Relaxed structures from a DFT study of perovskite SrTiO3 with 3 Ba for Sr in 4 formula units; lowest arrangement found, (110) film clamped to the lattice of SrRuO3

They can include metastable forms, forms that only their symmetry keeps from distorting, and reference structures, such as a clean host or a free molecule. Many lattices were held, and may come from another functional. Learned potentials proposed many of the starting structures, and made any amorphous part.

A crystal, started in the perovskite structure (Ba3SrTi4O12), loosely relaxed in PBEsol while clamped as a (110) film:
{"group": "P2/m", "cell": {"a": 5.647, "b": 5.516, "c": 7.8, "beta": 90.07}, "sites": [["Ba", "1a", 0, 0, 0], ["Ba", "1e", 0.5, 0.5, 0], ["Ba", "1h", 0.5, 0.5, 0.5], ["O", "1b", 0, 0.5, 0], ["O", "1d", 0.5, 0, 0], ["O", "1f", 0, 0.5, 0.5], ["O", "1g", 0.5, 0, 0.5], ["O", "4o", 0.2434, 0.2485, 0.2539], ["O", "4o", 0.2525, 0.2475, 0.7465], ["Sr", "1c", 0, 0, 0.5], ["Ti", "2m", 0.4888, 0, 0.7479], ["Ti", "2n", 0.0107, 0.5, 0.2521]]}

A crystal, started in the perovskite structure (Ba3SrTi4O12), relaxed in PBEsol while clamped as a (110) film:
{"group": "Pmm2", "cell": {"a": 5.516, "b": 7.8, "c": 5.674}, "sites": [["Ba", "1a", 0, 0, 0.4831], ["Ba", "1b", 0, 0.5, 0.4829], ["Ba", "1c", 0.5, 0, 0.9823], ["O", "1a", 0, 0, 0.9955], ["O", "1b", 0, 0.5, 0.9959], ["O", "1c", 0.5, 0, 0.4947], ["O", "1d", 0.5, 0.5, 0.5015], ["O", "4i", 0.2501, 0.2537, 0.7483], ["O", "4i", 0.2537, 0.2537, 0.2442], ["Sr", "1d", 0.5, 0.5, 0.9739], ["Ti", "2g", 0, 0.2522, 0.9729], ["Ti", "2h", 0.5, 0.2521, 0.4714]]}

A crystal, started in the perovskite structure (Ba3SrTi4O12), relaxed in r2SCAN+rVV10 while clamped as a (110) film:
{"group": "Pmm2", "cell": {"a": 5.529, "b": 7.819, "c": 5.691}, "sites": [["Ba", "1a", 0, 0, 0.4834], ["Ba", "1b", 0, 0.5, 0.4835], ["Ba", "1c", 0.5, 0, 0.9827], ["O", "1a", 0, 0, 0.9948], ["O", "1b", 0, 0.5, 0.9955], ["O", "1c", 0.5, 0, 0.494], ["O", "1d", 0.5, 0.5, 0.5004], ["O", "4i", 0.2497, 0.2541, 0.7487], ["O", "4i", 0.2544, 0.254, 0.2442], ["Sr", "1d", 0.5, 0.5, 0.9756], ["Ti", "2g", 0, 0.2524, 0.9725], ["Ti", "2h", 0.5, 0.2523, 0.471]]}

A crystal, started in the perovskite structure (Ba3SrTi4O12), relaxed in LDA while clamped as a (110) film:
{"group": "Pmm2", "cell": {"a": 5.465, "b": 7.728, "c": 5.609}, "sites": [["Ba", "1a", 0, 0, 0.4847], ["Ba", "1b", 0, 0.5, 0.4846], ["Ba", "1c", 0.5, 0, 0.9841], ["O", "1a", 0, 0, 0.9941], ["O", "1b", 0, 0.5, 0.9938], ["O", "1c", 0.5, 0, 0.4931], ["O", "1d", 0.5, 0.5, 0.4993], ["O", "4i", 0.251, 0.2537, 0.7459], ["O", "4i", 0.2531, 0.254, 0.2417], ["Sr", "1d", 0.5, 0.5, 0.9777], ["Ti", "2g", 0, 0.2522, 0.9772], ["Ti", "2h", 0.5, 0.2521, 0.4761]]}
